Relaxed structures: I222 Ag2BaSnSe4(010) on F-43m GaAs(111)B

2 cells of Ag2BaSnSe4(010) on 8 of GaAs(111)B, with [001] along [10-1]; the film is strained by −3.1% and −4.3% in the plane and +4.7% along its normal. The learned potential PET-MAD placed the film on the substrate, for up to three pairs of terminations. DFT then relaxed up to 6 Å on each side of the interface, with the rest of the substrate held and the rest of the film rigid, and the same atoms of each slab alone.

The strained slab of I222 Ag2BaSnSe4(010) alone (24 Ag, 12 Ba, 48 Se and 12 Sn atoms), relaxed in r2SCAN+rVV10:
96
Lattice="7.9899 0 0 0 13.8389 0 0 0 35.84" pbc="T T F"
Se 5.492 0.576 6.512
Se 0.655 3.306 6.512
Se 5.492 7.494 6.512
Se 0.655 10.225 6.511
Sn 7.069 1.941 7.93
Sn 7.068 8.86 7.929
Ag 0.526 5.218 8.144
Ag 5.619 5.585 8.147
Ag 0.525 12.137 8.143
Ag 5.619 12.505 8.147
Ba 3.074 1.941 8.28
Ba 3.073 8.861 8.28
Se 0.435 0.425 9.508
Se 5.714 3.456 9.509
Se 0.434 7.345 9.508
Se 5.713 10.376 9.508
Se 1.65 3.961 10.559
Se 4.498 6.842 10.56
Se 1.65 10.88 10.559
Se 4.498 13.761 10.56
Ag 1.582 1.893 11.999
Ag 4.565 1.993 11.995
Ba 7.068 5.401 12.048
Ag 1.581 8.811 11.997
Ag 4.564 8.912 11.996
Ba 7.068 12.32 12.048
Sn 3.074 5.401 12.083
Sn 3.074 12.32 12.083
Se 4.496 3.954 13.585
Se 1.651 6.848 13.583
Se 4.496 10.873 13.585
Se 1.651 13.767 13.583
Se 5.648 0.519 14.437
Se 0.5 3.365 14.436
Se 5.648 7.439 14.437
Se 0.5 10.285 14.436
Ba 3.072 1.941 15.974
Sn 7.071 1.942 15.98
Ag 0.548 5.394 15.96
Ag 5.601 5.411 15.962
Ba 3.072 8.861 15.974
Sn 7.071 8.861 15.98
Ag 0.548 12.313 15.96
Ag 5.601 12.33 15.962
Se 0.501 0.494 17.499
Se 5.646 3.388 17.497
Se 0.501 7.413 17.499
Se 5.646 10.307 17.497
Se 1.653 3.979 18.352
Se 4.495 6.825 18.351
Se 1.653 10.898 18.352
Se 4.495 13.745 18.351
Ag 4.543 1.934 19.874
Ag 1.606 1.951 19.877
Sn 3.076 5.402 19.894
Ba 7.067 5.401 19.888
Ag 1.606 8.871 19.877
Ag 4.543 8.853 19.874
Sn 3.076 12.321 19.894
Ba 7.067 12.321 19.888
Se 4.496 3.954 21.414
Se 1.651 6.848 21.412
Se 4.496 10.873 21.414
Se 1.651 13.767 21.412
Se 5.648 0.519 22.266
Se 0.5 3.365 22.265
Se 5.648 7.439 22.266
Se 0.5 10.285 22.265
Ba 3.072 1.941 23.803
Sn 7.071 1.942 23.808
Ag 0.548 5.394 23.788
Ag 5.601 5.411 23.791
Ba 3.072 8.861 23.803
Sn 7.071 8.861 23.808
Ag 0.548 12.313 23.788
Ag 5.601 12.33 23.791
Se 0.514 0.49 25.304
Se 5.628 3.39 25.303
Se 0.514 7.41 25.304
Se 5.628 10.309 25.303
Se 1.703 3.9 26.306
Se 4.44 6.903 26.308
Se 1.703 10.82 26.306
Se 4.44 13.823 26.308
Ba 7.062 5.394 27.575
Ba 7.062 12.313 27.575
Ag 1.615 1.789 27.701
Ag 4.524 2.099 27.696
Ag 1.615 8.708 27.701
Ag 4.524 9.019 27.696
Sn 3.067 5.408 27.887
Sn 3.067 12.327 27.887
Se 4.632 4.028 29.311
Se 1.495 6.779 29.312
Se 4.632 10.947 29.311
Se 1.495 13.698 29.312

The interface (24 Ag, 56 As, 12 Ba, 56 Ga, 48 Se and 12 Sn atoms), relaxed in r2SCAN+rVV10:
208
Lattice="7.9899 0 0 0 13.8389 0 0 0 60.48" pbc="T T F"
As 7.987 0.291 7.642
Ga 3.992 2.481 7.558
As 1.741 3.31 7.639
As 6.244 3.308 7.64
Ga 2.153 5.671 7.554
Ga 5.836 5.673 7.558
As 3.992 7.21 7.642
Ga 7.987 9.4 7.558
As 2.249 10.227 7.64
As 5.736 10.229 7.639
Ga 1.841 12.592 7.558
Ga 6.148 12.59 7.554
As 0 6.915 7.702
As 3.995 13.834 7.702
Ga 0.002 0.004 10.123
Ga 1.993 3.455 10.12
Ga 5.999 3.454 10.123
Ga 3.997 6.924 10.123
Ga 2.004 10.374 10.123
Ga 5.988 10.374 10.12
Ga 3.998 -0.001 10.198
Ga 0.003 6.918 10.198
As 1.993 1.155 10.987
As 6.001 1.155 10.988
As 0.002 4.604 10.987
As 3.996 4.611 10.977
As 2.006 8.074 10.988
As 5.988 8.075 10.987
As 0.001 11.53 10.977
As 3.997 11.524 10.987
Ga 1.998 1.153 13.424
Ga 5.992 1.153 13.424
Ga 0 4.613 13.424
Ga 3.995 4.613 13.424
Ga 1.998 8.073 13.424
Ga 5.992 8.073 13.424
Ga 0 11.532 13.424
Ga 3.995 11.532 13.424
As 0 2.307 14.24
As 3.995 2.307 14.24
As 1.998 5.766 14.24
As 5.992 5.766 14.24
As 0 9.226 14.24
As 3.995 9.226 14.24
As 1.998 12.686 14.24
As 5.992 12.686 14.24
Ga 0 2.307 16.686
Ga 3.995 2.307 16.686
Ga 1.998 5.766 16.686
Ga 5.992 5.766 16.686
Ga 0 9.226 16.686
Ga 3.995 9.226 16.686
Ga 1.998 12.686 16.686
Ga 5.992 12.686 16.686
As 0 0 17.502
As 3.995 0 17.502
As 1.998 3.46 17.502
As 5.992 3.46 17.502
As 0 6.919 17.502
As 3.995 6.919 17.502
As 1.998 10.379 17.502
As 5.992 10.379 17.502
Ga 0 0 19.948
Ga 3.995 0 19.948
Ga 1.998 3.46 19.948
Ga 5.992 3.46 19.948
Ga 0 6.919 19.948
Ga 3.995 6.919 19.948
Ga 1.998 10.379 19.948
Ga 5.992 10.379 19.948
As 1.998 1.153 20.763
As 5.992 1.153 20.763
As 0 4.613 20.763
As 3.995 4.613 20.763
As 1.998 8.073 20.763
As 5.992 8.073 20.763
As 0 11.532 20.763
As 3.995 11.532 20.763
Ga 1.998 1.153 23.21
Ga 5.992 1.153 23.21
Ga 0 4.613 23.21
Ga 3.995 4.613 23.21
Ga 1.998 8.073 23.21
Ga 5.992 8.073 23.21
Ga 0 11.532 23.21
Ga 3.995 11.532 23.21
As 3.995 9.226 23.805
As 2.01 5.788 23.897
As 7.978 2.304 24.04
As 1.993 12.677 24.044
As 3.989 2.303 24.073
As 5.987 5.771 24.053
As 0 9.208 24.141
As 5.988 12.676 24.083
Ga 4.059 9.212 26.152
Ga 2.077 5.885 26.279
Ga 7.856 2.328 26.513
Ga 6.013 5.677 26.538
Ga 1.969 12.731 26.535
Ga 4.094 2.375 26.59
Ga 5.992 12.704 26.609
Ga 0.044 9.167 26.72
As 1.969 3.553 27.078
As 2.14 10.35 27.247
As 3.962 0.029 27.326
As 4.042 7.024 27.265
As 0.068 6.744 27.418
As 5.903 10.319 27.356
As 7.984 0.032 27.464
As 5.973 3.486 27.596
Ga 3.95 9.287 28.839
Ga 1.091 4.923 28.868
Se 3.235 12.871 29.942
Ag 0.25 0.341 29.984
Se 0.032 9.894 30.2
Se 0.015 3.29 30.408
Se 2.849 5.861 30.396
Ag 2.849 8.424 30.99
Sn 1.589 11.472 31.467
Ag 2.749 0.84 31.69
Ba 5.543 11.393 31.749
Ba 5.442 4.499 31.888
Ag 0.136 8.072 31.903
Sn 1.489 4.476 32.115
Se 0.137 13.327 32.527
Se 2.85 9.938 33.157
Se 2.999 2.845 33.28
Se 7.97 6.041 33.393
Se 6.898 2.452 34.114
Se 4.004 6.564 34.107
Se 4.057 13.407 34.112
Se 6.879 9.453 34.155
Ag 3.885 11.287 35.468
Ba 1.448 0.965 35.598
Sn 5.447 1.044 35.644
Ag 6.902 4.427 35.713
Ag 3.975 4.545 35.651
Ba 1.468 8.016 35.672
Sn 5.45 7.963 35.653
Ag 6.838 11.413 35.703
Se 4.03 2.495 37.17
Se 6.874 6.521 37.172
Se 4.03 9.415 37.17
Se 6.874 13.44 37.172
Se 0.036 3.086 38.024
Se 2.879 5.932 38.023
Se 0.036 10.005 38.024
Se 2.879 12.852 38.023
Ag 2.927 1.041 39.546
Ag 7.979 1.058 39.549
Ag 2.927 7.96 39.546
Ag 7.979 7.978 39.549
Sn 1.459 4.509 39.567
Ba 5.451 4.508 39.561
Sn 1.459 11.428 39.567
Ba 5.451 11.428 39.561
Se 2.88 3.061 41.086
Se 0.035 5.955 41.084
Se 2.88 9.98 41.086
Se 0.035 12.874 41.084
Se 6.874 2.473 41.937
Se 4.031 6.546 41.938
Se 6.874 9.392 41.937
Se 4.031 13.465 41.938
Ba 1.456 1.049 43.475
Sn 5.454 1.049 43.481
Ag 3.984 4.518 43.463
Ag 6.922 4.501 43.461
Ba 1.456 7.968 43.475
Sn 5.454 7.969 43.481
Ag 3.984 11.438 43.463
Ag 6.922 11.42 43.461
Se 4.03 2.495 44.999
Se 6.874 6.521 45
Se 4.03 9.415 44.999
Se 6.874 13.44 45
Se 0.036 3.086 45.853
Se 2.879 5.932 45.852
Se 0.036 10.005 45.853
Se 2.879 12.852 45.852
Ag 2.927 1.041 47.375
Ag 7.979 1.058 47.378
Sn 1.459 4.509 47.395
Ba 5.451 4.508 47.39
Ag 2.927 7.96 47.375
Ag 7.979 7.978 47.378
Sn 1.459 11.428 47.395
Ba 5.451 11.428 47.39
Se 2.892 3.057 48.891
Se 0.017 5.957 48.889
Se 2.892 9.977 48.891
Se 0.017 12.876 48.889
Se 6.819 2.551 49.895
Se 4.082 6.467 49.893
Se 6.819 9.47 49.895
Se 4.082 13.387 49.893
Ba 1.451 1.041 51.162
Ba 1.451 7.961 51.162
Ag 3.994 4.356 51.287
Ag 6.902 4.666 51.283
Ag 3.994 11.275 51.287
Ag 6.902 11.586 51.283
Sn 5.446 1.056 51.474
Sn 5.446 7.975 51.474
Se 3.874 2.426 52.899
Se 7.011 6.595 52.897
Se 3.874 9.346 52.899
Se 7.011 13.514 52.897
